Relaxed surfaces of Rb4Ge19Ga4 (P-43n)

Miller indices refer to the conventional cell with roughly a = 10.8 Å. A slab's termination, or an adsorbate's site, needn't be the most stable one. Unless it was free, the lattice is the bulk crystal's, which may come from another functional.

A (100) slab (8 Ga, 38 Ge and 8 Rb atoms), relaxed in r2SCAN with the first 21 atoms held:
54
Lattice="10.8135 0 0 0 10.8135 0 0 0 25.442" pbc="T T F"
Ge 2.105 5.421 10.785
Ge 8.708 5.393 10.785
Ge 2.703 0 12.071
Ge 8.11 0 12.071
Ge 4.121 2.105 12.085
Ge 6.692 2.105 12.057
Rb 0 2.703 12.071
Rb 5.407 5.407 12.071
Rb 0 8.11 12.071
Ge 4.121 8.708 12.057
Ge 6.692 8.708 12.085
Ge 2.105 5.393 13.357
Ge 8.708 5.421 13.357
Ga 3.405 3.405 14.073
Ge 7.413 3.401 14.077
Ge 3.401 7.413 14.077
Ga 7.408 7.408 14.073
Ge 9.528 0.014 14.177
Ge 1.286 10.799 14.177
Rb 5.407 0 14.774
Ge 0 5.407 14.774
Ge 0.008 3.456 7.648
Ge 10.805 7.358 7.648
Ga 1.648 2.169 8.874
Ge 9.196 2.241 8.915
Ge 5.436 4.224 8.895
Ge 5.377 6.59 8.895
Ge 1.618 8.572 8.915
Ga 9.166 8.645 8.874
Rb 5.407 0 9.194
Ge 0 5.407 9.336
Ge 9.541 0.047 9.958
Ge 3.417 3.4 10.042
Ge 7.396 7.413 10.042
Ge 1.272 10.766 9.958
Ga 7.412 3.389 10.063
Ga 3.401 7.424 10.063
Ge 5.395 4.114 15.392
Ge 5.418 6.699 15.392
Ge 1.877 2.05 15.46
Ga 8.985 2.09 15.477
Ga 1.829 8.724 15.477
Ge 8.937 8.764 15.46
Ge 0.042 3.434 16.393
Ge 10.772 7.379 16.393
Ge 3.412 1.176 17.23
Ge 7.402 9.638 17.23
Ge 7.476 1.232 17.335
Ge 5.418 2.462 17.319
Ge 5.395 8.351 17.319
Ge 3.337 9.581 17.335
Rb 8.134 5.356 17.497
Rb 2.679 5.458 17.497
Rb 0 0 17.958

A (110) slab (16 Ga, 76 Ge and 16 Rb atoms), relaxed in r2SCAN:
108
Lattice="10.8135 0 0 0 15.2925 0 0 0 31.1925" pbc="T T F"
Ge 8.024 11.346 7.792
Rb 8.168 3.762 7.917
Ge 5.352 1.718 8.184
Ge 0.017 6.038 8.493
Ga 7.078 0.103 9.095
Ge 9.08 7.575 9.143
Ga 1.639 7.779 9.132
Ge 1.287 10.218 9.146
Ge 3.773 0.099 9.174
Ge 9.512 10.039 9.378
Ge 6.87 12.859 9.368
Ge 4.334 13.096 9.399
Rb 0.116 13.473 9.474
Rb 5.191 9.606 9.639
Ge 10.792 1.832 9.679
Ge 5.395 5.655 10.179
Ge 5.386 3.153 10.31
Ge 10.77 4.323 10.342
Ge 2.06 0.907 10.833
Ge 8.766 0.885 10.899
Ge 3.286 6.748 10.851
Ge 7.468 6.756 10.932
Ge 1.983 10.456 11.599
Ge 1.966 4.798 11.733
Ga 8.838 10.449 11.745
Ga 3.432 12.443 11.683
Ga 3.384 2.825 11.757
Ge 7.389 2.809 11.779
Ga 8.789 4.795 11.767
Ge 7.454 12.439 11.773
Rb 10.807 7.646 11.951
Rb 5.466 15.289 11.987
Ge 2.118 14.343 12.614
Ge 3.28 8.572 12.658
Ge 7.507 8.591 12.689
Ge 8.721 14.367 12.703
Ge 0.025 10.876 13.153
Ge 5.409 12.043 13.169
Rb 0.013 1.879 13.662
Ge 5.394 9.567 13.668
Ge 0.019 13.354 13.655
Rb 5.386 5.784 13.81
Ge 4.104 2.332 14.094
Ge 6.678 2.32 14.132
Ge 1.279 5.302 14.092
Ge 9.501 5.282 14.096
Ga 1.998 7.64 14.588
Ge 8.801 7.641 14.626
Ge 3.395 15.263 14.588
Ga 7.419 15.273 14.627
Ge 0.015 9.083 15.019
Ge 5.422 13.835 15.032
Ge 2.686 3.806 15.584
Ge 8.092 3.806 15.608
Rb 2.715 11.469 15.6
Rb 8.122 11.469 15.593
Ge 5.421 9.083 16.173
Ge 0.016 13.835 16.16
Ge 3.394 7.641 16.567
Ga 7.405 7.64 16.604
Ga 2.012 15.273 16.566
Ge 8.802 15.263 16.605
Ge 1.271 2.32 17.06
Ge 9.511 2.332 17.099
Ge 4.094 5.282 17.097
Ge 6.685 5.302 17.1
Rb 10.793 5.784 17.382
Rb 5.42 1.879 17.531
Ge 10.801 9.567 17.525
Ge 5.426 13.354 17.538
Ge 5.432 10.876 18.039
Ge 0.003 12.043 18.023
Ge 2.1 8.591 18.504
Ge 8.687 8.572 18.535
Ge 3.314 14.367 18.49
Ge 7.525 14.343 18.579
Rb 5.4 7.646 19.242
Rb 0.059 15.289 19.206
Ge 1.982 2.809 19.414
Ga 8.79 2.825 19.435
Ga 3.382 4.795 19.426
Ga 3.431 10.449 19.447
Ge 2.048 12.439 19.42
Ge 7.373 4.798 19.46
Ga 8.839 12.443 19.51
Ge 7.39 10.456 19.593
Ge 3.359 0.885 20.294
Ge 8.693 6.748 20.342
Ge 2.061 6.756 20.26
Ge 7.467 0.907 20.36
Ge 10.792 3.153 20.882
Ge 5.363 4.323 20.851
Ge 10.802 5.655 21.014
Ge 5.386 1.832 21.514
Rb 10.598 9.606 21.553
Rb 5.522 13.473 21.719
Ge 4.105 10.039 21.815
Ge 1.463 12.859 21.825
Ge 9.741 13.096 21.794
Ge 9.18 0.099 22.018
Ge 3.673 7.575 22.05
Ge 6.693 10.218 22.046
Ga 1.671 0.103 22.097
Ga 7.046 7.779 22.061
Ge 5.424 6.038 22.7
Ge 10.758 1.718 23.009
Rb 2.761 3.762 23.276
Ge 2.618 11.346 23.401

A (100) slab (16 Ga, 76 Ge and 16 Rb atoms), relaxed in r2SCAN with the first 38 atoms held:
108
Lattice="10.8135 0 0 0 21.6269 0 0 0 26.7135" pbc="T T F"
Rb 2.703 0 12.071
Rb 8.11 0 12.071
Ge 0 2.703 12.071
Ge 2.105 4.121 12.057
Ge 8.708 4.121 12.085
Rb 5.407 5.407 12.071
Ge 2.105 6.692 12.085
Ge 8.708 6.692 12.057
Ge 0 8.11 12.071
Rb 2.703 10.813 12.071
Rb 8.11 10.813 12.071
Ge 0 13.517 12.071
Ge 2.105 14.935 12.057
Ge 8.708 14.935 12.085
Rb 5.407 16.22 12.071
Ge 2.105 17.506 12.085
Ge 8.708 17.506 12.057
Ge 0 18.924 12.071
Ge 5.421 2.105 13.357
Ge 5.393 8.708 13.357
Ge 5.421 12.919 13.357
Ge 5.393 19.521 13.357
Ge 3.401 3.401 14.077
Ga 7.408 3.405 14.073
Ga 3.405 7.408 14.073
Ge 7.413 7.413 14.077
Ge 3.401 14.214 14.077
Ga 7.408 14.219 14.073
Ga 3.405 18.222 14.073
Ge 7.413 18.226 14.077
Ge 0.014 1.286 14.177
Ge 10.799 9.528 14.177
Ge 0.014 12.099 14.177
Ge 10.799 20.341 14.177
Ge 5.407 0 14.774
Rb 0 5.407 14.774
Ge 5.407 10.813 14.774
Rb 0 16.22 14.774
Ge 3.444 10.821 7.721
Ge 7.369 10.806 7.721
Ge 2.326 1.356 8.59
Ge 6.778 5.314 8.607
Ge 4.035 16.313 8.607
Ge 8.487 20.271 8.59
Ga 2.18 9.119 8.885
Ga 8.634 12.508 8.885
Ga 8.65 1.17 9.045
Ge 4.399 5.222 8.991
Ge 8.555 9.143 8.955
Ge 2.259 12.484 8.955
Ge 6.414 16.405 8.991
Ga 2.164 20.457 9.045
Rb 10.747 5.337 9.177
Rb 0.067 16.29 9.177
Ge 5.407 0 9.33
Ge 5.407 10.813 9.363
Ge 0.249 1.265 9.958
Ga 3.378 3.203 10.023
Ge 7.408 3.296 10.023
Ge 3.399 7.291 10.003
Ga 7.388 7.291 10.03
Ge 10.771 9.538 9.96
Ge 0.042 12.089 9.96
Ga 3.426 14.336 10.03
Ge 7.414 14.336 10.003
Ge 3.405 18.331 10.023
Ga 7.436 18.423 10.023
Ge 10.564 20.362 9.958
Ge 5.396 8.652 10.771
Ge 5.418 12.975 10.771
Ge 5.415 1.996 10.851
Ge 5.399 19.631 10.851
Ge 4.116 5.423 15.387
Ge 6.713 5.402 15.394
Ge 4.1 16.225 15.394
Ge 6.698 16.204 15.387
Ga 2.048 1.883 15.509
Ge 8.779 1.9 15.486
Ge 2.054 8.944 15.457
Ga 8.719 8.995 15.471
Ga 2.094 12.631 15.471
Ge 8.76 12.683 15.457
Ge 2.035 19.727 15.486
Ga 8.766 19.743 15.509
Ge 7.362 0.009 16.297
Ge 3.452 21.618 16.297
Ge 3.438 10.773 16.398
Ge 7.376 10.854 16.398
Ge 9.639 3.433 17.244
Ge 1.172 7.419 17.225
Ge 9.642 14.208 17.225
Ge 1.174 18.194 17.244
Ge 2.443 5.411 17.305
Ge 9.586 7.476 17.31
Ge 1.228 14.151 17.31
Ge 8.37 16.216 17.305
Ge 1.227 3.34 17.38
Ge 8.333 5.432 17.362
Ge 2.48 16.195 17.362
Ge 9.586 18.287 17.38
Rb 5.456 8.147 17.507
Rb 5.357 13.48 17.507
Rb 5.384 3.221 17.934
Rb 5.43 18.406 17.934
Rb 0 10.813 17.975
Rb 0 0 18.35
Ge 6.604 0.044 18.687
Ge 4.209 21.583 18.687

A (100) slab (16 Ga, 76 Ge and 16 Rb atoms), relaxed in r2SCAN with the first 38 atoms held:
108
Lattice="10.8135 0 0 0 21.6269 0 0 0 26.7135" pbc="T T F"
Rb 2.703 0 12.071
Rb 8.11 0 12.071
Ge 0 2.703 12.071
Ge 2.105 4.121 12.057
Ge 8.708 4.121 12.085
Rb 5.407 5.407 12.071
Ge 2.105 6.692 12.085
Ge 8.708 6.692 12.057
Ge 0 8.11 12.071
Rb 2.703 10.813 12.071
Rb 8.11 10.813 12.071
Ge 0 13.517 12.071
Ge 2.105 14.935 12.057
Ge 8.708 14.935 12.085
Rb 5.407 16.22 12.071
Ge 2.105 17.506 12.085
Ge 8.708 17.506 12.057
Ge 0 18.924 12.071
Ge 5.421 2.105 13.357
Ge 5.393 8.708 13.357
Ge 5.421 12.919 13.357
Ge 5.393 19.521 13.357
Ge 3.401 3.401 14.077
Ga 7.408 3.405 14.073
Ga 3.405 7.408 14.073
Ge 7.413 7.413 14.077
Ge 3.401 14.214 14.077
Ga 7.408 14.219 14.073
Ga 3.405 18.222 14.073
Ge 7.413 18.226 14.077
Ge 0.014 1.286 14.177
Ge 10.799 9.528 14.177
Ge 0.014 12.099 14.177
Ge 10.799 20.341 14.177
Ge 5.407 0 14.774
Rb 0 5.407 14.774
Ge 5.407 10.813 14.774
Rb 0 16.22 14.774
Ge 3.446 10.819 7.708
Ge 7.367 10.808 7.708
Ge 2.321 1.35 8.603
Ge 6.759 5.317 8.64
Ge 4.054 16.31 8.64
Ge 8.492 20.277 8.603
Ga 2.177 9.122 8.878
Ge 8.555 9.149 8.95
Ge 2.258 12.478 8.95
Ga 8.636 12.505 8.878
Ge 4.382 5.22 8.989
Ge 6.432 16.407 8.989
Ga 8.649 1.172 9.058
Ga 2.164 20.455 9.058
Rb 10.757 5.317 9.171
Rb 0.056 16.31 9.171
Ge 5.407 0 9.324
Ge 5.407 10.813 9.359
Ge 0.24 1.268 9.958
Ga 3.378 3.194 10.024
Ge 7.41 3.291 10.021
Ge 3.396 7.295 10.001
Ga 7.391 7.302 10.033
Ge 10.769 9.538 9.958
Ge 0.044 12.089 9.958
Ga 3.422 14.325 10.033
Ge 7.417 14.332 10.001
Ge 3.403 18.336 10.021
Ga 7.436 18.433 10.024
Ge 10.573 20.359 9.958
Ge 5.417 1.989 10.849
Ge 5.394 8.654 10.769
Ge 5.419 12.973 10.769
Ge 5.396 19.638 10.849
Ge 4.135 5.423 15.38
Ge 6.743 5.399 15.414
Ge 4.071 16.228 15.414
Ge 6.678 16.204 15.38
Ga 2.03 1.909 15.528
Ge 8.786 1.904 15.489
Ge 2.038 8.914 15.472
Ga 8.721 8.997 15.467
Ga 2.092 12.63 15.467
Ge 8.775 12.713 15.472
Ge 2.027 19.723 15.489
Ga 8.784 19.718 15.528
Ge 7.366 0.008 16.298
Ge 3.447 21.619 16.298
Ge 3.425 10.766 16.389
Ge 7.388 10.861 16.389
Ge 9.674 3.488 17.187
Ge 2.344 5.393 17.195
Ge 9.63 7.373 17.159
Ge 1.184 14.254 17.159
Ge 8.469 16.234 17.195
Ge 1.14 18.139 17.187
Ge 1.22 7.497 17.398
Ge 9.594 14.13 17.398
Ge 1.254 3.27 17.52
Ge 8.249 5.421 17.503
Rb 5.449 8.159 17.485
Rb 5.364 13.468 17.485
Ge 2.565 16.206 17.503
Ge 9.559 18.357 17.52
Rb 5.331 3.206 17.899
Rb 5.482 18.421 17.899
Rb 0 10.813 17.955
Rb 0 0 18.359
Ge 6.605 0.055 18.686
Ge 4.208 21.572 18.686

A (210) slab (24 Ga, 114 Ge and 24 Rb atoms), relaxed in r2SCAN with the first 62 atoms held:
162
Lattice="10.8135 0 0 0 24.1796 0 0 0 30.0537" pbc="T T F"
Ge 7.512 4.248 12.183
Ge 3.301 4.274 12.171
Ge 2.006 2.144 12.43
Ga 8.812 2.151 12.432
Ge 4.121 10.601 12.799
Ge 6.692 10.626 12.786
Ge 3.401 12.987 13.053
Ga 7.408 12.985 13.06
Ge 5.421 14.468 13.119
Rb 0 4.836 13.327
Rb 0 10.881 13.327
Rb 2.703 16.926 13.327
Rb 8.11 16.926 13.327
Rb 0 22.971 13.327
Ge 5.421 19.384 13.535
Ge 3.401 20.864 13.601
Ga 7.408 20.867 13.594
Ge 6.692 23.225 13.868
Ge 4.121 23.251 13.855
Ge 2.006 7.527 14.224
Ga 8.812 7.521 14.222
Rb 5.407 2.418 14.536
Ge 3.301 5.398 14.483
Ge 7.512 5.424 14.471
Ge 0 14.508 14.536
Ge 0.014 19.017 14.635
Ge 1.286 1.889 14.816
Ge 9.528 1.877 14.791
Ga 3.405 9.404 14.85
Ge 7.413 9.398 14.848
Ge 2.105 13.246 15.183
Ge 8.708 13.233 15.157
Ge 5.393 15.618 15.419
Ga 2.002 20.239 15.478
Ge 8.807 20.241 15.471
Ge 2.703 0 15.745
Ge 8.11 0 15.745
Ge 5.407 6.045 15.745
Ge 10.799 7.462 15.705
Rb 5.407 12.09 15.745
Ge 5.407 18.135 15.745
Ge 10.799 16.717 15.785
Ga 2.002 3.941 16.012
Ge 8.807 3.939 16.019
Ge 5.393 8.562 16.071
Ge 2.105 10.934 16.307
Ge 8.708 10.946 16.333
Ga 3.405 14.775 16.64
Ge 7.413 14.781 16.642
Ge 1.286 22.29 16.674
Ge 9.528 22.303 16.699
Ge 0.014 5.162 16.855
Ge 0 9.672 16.954
Ge 3.301 18.781 17.007
Ge 7.512 18.756 17.019
Rb 5.407 21.762 16.954
Ge 2.006 16.652 17.266
Ga 8.812 16.658 17.268
Ge 4.121 0.929 17.634
Ge 6.692 0.954 17.622
Ge 3.401 3.315 17.889
Ga 7.408 3.313 17.896
Ge 6.893 20.252 7.655
Ge 4.506 20.499 8.136
Ge 5.405 0.307 8.173
Rb 10.788 14.426 8.172
Rb 2.597 2.424 8.409
Rb 8.167 2.366 8.412
Rb 10.793 20.542 8.395
Ga 7.041 22.617 8.417
Ge 3.688 22.751 8.447
Ge 5.438 4.625 8.507
Rb 0.024 8.047 8.484
Ge 6.754 8.908 8.772
Ga 6.973 6.452 9.098
Ge 3.786 6.26 9.222
Ge 4.295 8.584 9.204
Ge 10.788 0.034 9.441
Ge 7.373 14.925 9.402
Ge 2.023 17.244 9.405
Ge 10.752 4.383 9.531
Rb 5.242 12.147 9.61
Ga 8.563 17.031 9.759
Ga 3.44 19.172 9.942
Ge 7.416 19.166 9.91
Ge 1.204 11.471 9.982
Ge 3.219 15.362 10.128
Ge 2.024 22.949 10.331
Ge 9.649 11.51 10.355
Ge 8.758 22.947 10.352
Ge 5.387 1.118 10.594
Ga 1.852 5.632 10.608
Ge 8.855 5.705 10.619
Ge 10.793 2.185 10.94
Ge 5.411 3.647 10.893
Ge 2.708 9.609 10.895
Ge 8.052 9.633 10.859
Ge 5.526 15.793 10.94
Ge 10.802 17.123 10.855
Ge 8.763 13.706 11.128
Rb 5.453 21.783 11.129
Ga 1.948 13.541 11.15
Ge 5.421 18.301 11.203
Ge 2.111 20.63 11.448
Ge 8.712 20.627 11.479
Ga 3.387 0.261 11.801
Ge 7.397 0.284 11.826
Ge 1.266 7.739 11.827
Ge 9.528 7.798 11.855
Ge 0.004 14.831 12.001
Ge 0.005 19.354 12.104
Rb 5.468 7.293 12.354
Rb 10.794 1.334 17.913
Rb 10.74 13.381 17.907
Ge 5.42 4.755 17.96
Rb 2.695 7.262 18.002
Rb 0.017 19.388 17.992
Rb 8.105 7.255 18.071
Ge 5.422 9.674 18.352
Ge 3.405 11.167 18.452
Ga 7.413 11.163 18.457
Ge 4.165 13.548 18.681
Ge 6.763 13.554 18.749
Ge 1.971 22.03 19.085
Ga 8.821 22.041 19.071
Ge 3.3 19.9 19.306
Ge 7.527 19.911 19.276
Ge 10.806 4.908 19.383
Ge 10.812 9.346 19.495
Rb 5.412 16.866 19.564
Ge 9.528 16.335 19.67
Ge 1.248 16.355 19.664
Ge 7.419 23.945 19.668
Ga 3.322 23.967 19.676
Ge 2.048 3.574 19.963
Ge 8.673 3.701 19.993
Ge 5.574 5.823 20.256
Ga 1.98 10.544 20.35
Ge 2.364 14.281 20.274
Ge 8.75 10.429 20.388
Ge 5.424 20.534 20.425
Ge 5.359 22.885 20.416
Ge 5.501 8.34 20.495
Ge 10.772 21.937 20.569
Ge 10.768 7.078 20.689
Ge 8.08 14.551 20.725
Ga 1.699 18.56 20.719
Ge 9.104 18.569 20.689
Ge 8.876 1.374 20.823
Ge 1.855 1.321 20.874
Ge 9.574 12.662 21.009
Ga 3.304 5.387 21.136
Ge 3.178 8.672 21.356
Ge 1.164 12.6 21.438
Ge 10.747 0.078 21.523
Rb 5.295 2.161 21.71
Ga 8.467 7.072 21.7
Ge 7.351 4.883 21.773
Rb 5.251 12.013 21.849
Ge 10.78 19.809 21.896
Ge 7.32 9.205 22.08
Ge 1.881 6.931 22.329

A (210) slab (24 Ga, 114 Ge and 24 Rb atoms), relaxed in r2SCAN with the first 62 atoms held:
162
Lattice="10.8135 0 0 0 24.1796 0 0 0 30.0537" pbc="T T F"
Ge 7.512 4.248 12.183
Ge 3.301 4.274 12.171
Ge 2.006 2.144 12.43
Ga 8.812 2.151 12.432
Ge 4.121 10.601 12.799
Ge 6.692 10.626 12.786
Ge 3.401 12.987 13.053
Ga 7.408 12.985 13.06
Ge 5.421 14.468 13.119
Rb 0 4.836 13.327
Rb 0 10.881 13.327
Rb 2.703 16.926 13.327
Rb 8.11 16.926 13.327
Rb 0 22.971 13.327
Ge 5.421 19.384 13.535
Ge 3.401 20.864 13.601
Ga 7.408 20.867 13.594
Ge 6.692 23.225 13.868
Ge 4.121 23.251 13.855
Ge 2.006 7.527 14.224
Ga 8.812 7.521 14.222
Rb 5.407 2.418 14.536
Ge 3.301 5.398 14.483
Ge 7.512 5.424 14.471
Ge 0 14.508 14.536
Ge 0.014 19.017 14.635
Ge 1.286 1.889 14.816
Ge 9.528 1.877 14.791
Ga 3.405 9.404 14.85
Ge 7.413 9.398 14.848
Ge 2.105 13.246 15.183
Ge 8.708 13.233 15.157
Ge 5.393 15.618 15.419
Ga 2.002 20.239 15.478
Ge 8.807 20.241 15.471
Ge 2.703 0 15.745
Ge 8.11 0 15.745
Ge 5.407 6.045 15.745
Ge 10.799 7.462 15.705
Rb 5.407 12.09 15.745
Ge 5.407 18.135 15.745
Ge 10.799 16.717 15.785
Ga 2.002 3.941 16.012
Ge 8.807 3.939 16.019
Ge 5.393 8.562 16.071
Ge 2.105 10.934 16.307
Ge 8.708 10.946 16.333
Ga 3.405 14.775 16.64
Ge 7.413 14.781 16.642
Ge 1.286 22.29 16.674
Ge 9.528 22.303 16.699
Ge 0.014 5.162 16.855
Ge 0 9.672 16.954
Ge 3.301 18.781 17.007
Ge 7.512 18.756 17.019
Rb 5.407 21.762 16.954
Ge 2.006 16.652 17.266
Ga 8.812 16.658 17.268
Ge 4.121 0.929 17.634
Ge 6.692 0.954 17.622
Ge 3.401 3.315 17.889
Ga 7.408 3.313 17.896
Ge 6.901 20.217 7.623
Ge 4.519 20.497 8.14
Ge 5.416 0.269 8.194
Rb 10.784 14.427 8.169
Rb 2.606 2.414 8.422
Rb 8.167 2.359 8.417
Rb 10.791 20.531 8.396
Ga 7.054 22.575 8.407
Ge 3.675 22.742 8.436
Ge 5.443 4.629 8.512
Rb 0.022 8.063 8.486
Ge 6.76 8.918 8.762
Ga 6.975 6.463 9.097
Ge 3.787 6.262 9.219
Ge 4.303 8.583 9.21
Ge 7.37 14.925 9.403
Ge 2.018 17.248 9.386
Ge 10.786 0.029 9.456
Ge 10.752 4.387 9.55
Rb 5.243 12.15 9.615
Ga 8.563 17.029 9.761
Ga 3.443 19.169 9.943
Ge 7.416 19.166 9.905
Ge 1.207 11.476 9.978
Ge 3.216 15.37 10.124
Ge 2.022 22.943 10.33
Ge 8.753 22.941 10.35
Ge 9.65 11.514 10.355
Ge 5.388 1.116 10.597
Ga 1.856 5.636 10.611
Ge 8.851 5.709 10.621
Ge 10.793 2.185 10.943
Ge 5.411 3.645 10.896
Ge 2.709 9.613 10.893
Ge 8.052 9.636 10.857
Ge 5.523 15.795 10.941
Ge 10.804 17.124 10.854
Ga 1.95 13.544 11.15
Ge 8.764 13.708 11.129
Rb 5.451 21.785 11.128
Ge 5.424 18.302 11.202
Ge 2.11 20.628 11.449
Ge 8.711 20.627 11.479
Ga 3.385 0.258 11.799
Ge 7.4 0.282 11.825
Ge 1.267 7.743 11.827
Ge 9.529 7.802 11.856
Ge 0.006 14.833 12.001
Ge 0.006 19.352 12.103
Rb 5.468 7.293 12.356
Rb 10.796 1.334 17.929
Rb 10.743 13.385 17.905
Ge 5.42 4.755 17.957
Rb 2.693 7.258 18.006
Rb 0.018 19.389 17.993
Rb 8.106 7.251 18.075
Ge 5.422 9.674 18.352
Ge 3.406 11.168 18.451
Ga 7.413 11.163 18.456
Ge 4.164 13.548 18.68
Ge 6.762 13.554 18.746
Ge 1.973 22.029 19.087
Ga 8.824 22.037 19.072
Ge 3.301 19.899 19.307
Ge 7.527 19.909 19.276
Ge 10.802 4.902 19.385
Ge 10.811 9.343 19.497
Rb 5.412 16.868 19.569
Ge 9.529 16.337 19.67
Ge 1.248 16.358 19.663
Ge 7.424 23.943 19.666
Ga 3.324 23.969 19.678
Ge 2.048 3.569 19.961
Ge 8.67 3.691 19.993
Ge 5.568 5.828 20.252
Ga 1.978 10.545 20.349
Ge 2.365 14.285 20.274
Ge 8.749 10.429 20.386
Ge 5.425 20.534 20.422
Ge 5.362 22.885 20.409
Ge 5.5 8.344 20.498
Ge 10.775 21.93 20.569
Ge 10.766 7.074 20.693
Ge 8.081 14.55 20.72
Ga 1.697 18.564 20.72
Ge 9.107 18.569 20.69
Ge 1.889 1.326 20.906
Ge 8.852 1.371 20.85
Ge 9.575 12.662 21.002
Ga 3.301 5.373 21.128
Ge 3.176 8.675 21.355
Ge 1.164 12.601 21.434
Ge 10.755 0.087 21.466
Ga 8.461 7.071 21.703
Rb 5.318 2.121 21.807
Ge 7.344 4.886 21.757
Rb 5.25 12.014 21.847
Ge 10.781 19.807 21.911
Ge 7.321 9.208 22.079
Ge 1.887 6.927 22.322

A (211) slab (24 Ga, 114 Ge and 24 Rb atoms), relaxed in r2SCAN with the first 54 atoms held:
162
Lattice="15.2925 0 0 0 18.7295 0 0 0 28.6131" pbc="T T F"
Ge 5.322 2.656 12.365
Ge 9.971 12.021 12.365
Rb 7.646 0 12.668
Ga 7.646 3.467 12.668
Ge 3.823 4.682 12.668
Rb 11.469 4.682 12.668
Ge 7.646 5.89 12.668
Rb 7.646 9.365 12.668
Ga 7.646 12.832 12.668
Rb 3.823 14.047 12.668
Ge 11.469 14.047 12.668
Ge 7.646 15.255 12.668
Ge 5.302 6.725 12.961
Ge 9.991 16.089 12.961
Ge 10.89 8.193 13.48
Ge 4.403 17.558 13.48
Ge 0 4.28 13.807
Rb 1.912 7.804 13.772
Ge 13.381 7.804 13.772
Ge 0 13.645 13.807
Ge 1.912 17.169 13.772
Rb 13.381 17.169 13.772
Ge 14.373 1.95 13.868
Ge 0.919 11.314 13.868
Ge 4.809 1.158 14.306
Ge 10.483 1.158 14.306
Ge 4.809 10.523 14.306
Ge 10.483 10.523 14.306
Ge 9.072 6.725 14.553
Ge 6.221 16.089 14.553
Ge 2.344 4.277 14.691
Ge 12.948 13.642 14.691
Ge 8.545 2.656 14.833
Ge 6.747 12.021 14.833
Ge 0.919 0.481 14.907
Ge 14.373 9.846 14.907
Ge 5.322 8.193 15.072
Ge 9.971 17.558 15.072
Ge 13.867 5.778 15.222
Ge 1.425 15.143 15.222
Ga 2.831 1.966 15.449
Ga 12.462 1.966 15.449
Ga 2.831 11.331 15.449
Ga 12.462 11.331 15.449
Ge 6.747 1.156 15.894
Ga 7.646 8.209 15.937
Ge 8.545 10.52 15.894
Ga 7.646 17.574 15.937
Rb 5.735 4.682 15.979
Ge 9.558 4.682 15.979
Ge 5.735 14.047 15.979
Rb 9.558 14.047 15.979
Ge 12.049 4.277 16.249
Ge 3.243 13.642 16.249
Rb 15.269 6.39 7.611
Rb 0.024 15.755 7.611
Ge 12.825 8.882 7.665
Ge 2.468 18.246 7.665
Ge 15.075 2.947 7.956
Ge 0.218 12.312 7.956
Rb 11.506 1.334 8.244
Rb 3.787 10.699 8.244
Ga 0.486 0.673 8.595
Ge 3.484 1.543 8.619
Ga 14.807 10.038 8.595
Ge 11.809 10.908 8.619
Ge 2.021 3.411 8.916
Ge 13.271 12.776 8.916
Rb 5.738 4.721 9.212
Rb 9.554 14.086 9.212
Ge 7.656 0.992 9.544
Ge 9.667 4.679 9.469
Ge 11.996 5.111 9.467
Ge 2.77 7.406 9.528
Ge 6.784 8.138 9.459
Ge 7.637 10.357 9.544
Ge 5.625 14.043 9.469
Ge 3.297 14.475 9.467
Ge 12.522 16.771 9.528
Ge 8.509 17.502 9.459
Ge 12.509 7.513 9.774
Ge 2.784 16.878 9.774
Ge 13.9 3.613 10.082
Ge 1.392 12.978 10.082
Ge 5.259 1.207 10.304
Ge 10.033 10.572 10.304
Ge 0.903 8.903 10.425
Ge 14.389 18.268 10.425
Ge 8.609 6.741 10.484
Ge 6.683 16.106 10.484
Ge 2.292 5.205 10.665
Ge 13 14.57 10.665
Ge 9.123 2.623 10.788
Ge 6.169 11.987 10.788
Ga 4.686 8.163 10.951
Ga 10.517 8.223 11.009
Ga 10.606 17.528 10.951
Ga 4.775 17.588 11.009
Ge 14.369 7.444 11.446
Ge 0.924 16.809 11.446
Ga 15.262 5.146 11.505
Ga 0.031 14.511 11.505
Ge 13.394 1.581 11.554
Ge 1.898 10.946 11.554
Ge 10.924 1.122 11.826
Ge 4.369 10.487 11.826
Rb 1.953 1.585 11.892
Rb 13.339 10.95 11.892
Ge 2.308 5.763 16.795
Rb 11.584 7.949 16.777
Ge 12.985 15.128 16.795
Rb 3.708 17.314 16.777
Rb 15.281 3.15 16.99
Rb 0.012 12.514 16.99
Ga 15.261 6.593 17.107
Ge 3.82 7.785 17.087
Ge 15.291 9.036 17.092
Ga 0.031 15.958 17.107
Ge 11.473 17.15 17.087
Ge 0.002 18.401 17.092
Ge 12.963 0.497 17.382
Ge 2.329 9.861 17.382
Ge 3.225 1.996 17.925
Ge 12.067 11.361 17.925
Ge 5.74 1.667 18.184
Ge 8.38 5.008 18.244
Ge 9.553 11.031 18.184
Ge 6.912 14.373 18.244
Ge 7.482 7.346 18.26
Ge 7.811 16.71 18.26
Rb 9.54 1.565 18.366
Rb 5.752 10.93 18.366
Ge 12.474 4.136 18.762
Ge 2.709 4.277 18.811
Ge 2.819 13.501 18.762
Ge 12.583 13.642 18.811
Ge 1.446 0.53 18.968
Ge 13.846 9.895 18.968
Ge 5.205 7.641 19.229
Ge 9.232 8.779 19.233
Ge 10.087 17.005 19.229
Ge 6.06 18.143 19.233
Ge 14.393 5.685 19.275
Ge 0.9 15.049 19.275
Ga 4.94 5.215 19.364
Ga 10.352 14.579 19.364
Ge 6.764 3.557 19.536
Ga 10.467 5.343 19.48
Ge 8.528 12.922 19.536
Ga 4.826 14.708 19.48
Ge 12.82 1.794 19.584
Ge 2.472 11.159 19.584
Ge 13.138 7.756 19.912
Ge 2.155 17.12 19.912
Ga 15.217 2.253 20.088
Ga 0.076 11.617 20.088
Ge 10.824 7.507 20.517
Rb 1.902 7.843 20.531
Ge 4.469 16.872 20.517
Rb 13.391 17.208 20.531
Ge 0.917 4.461 20.607
Ge 14.375 13.826 20.607
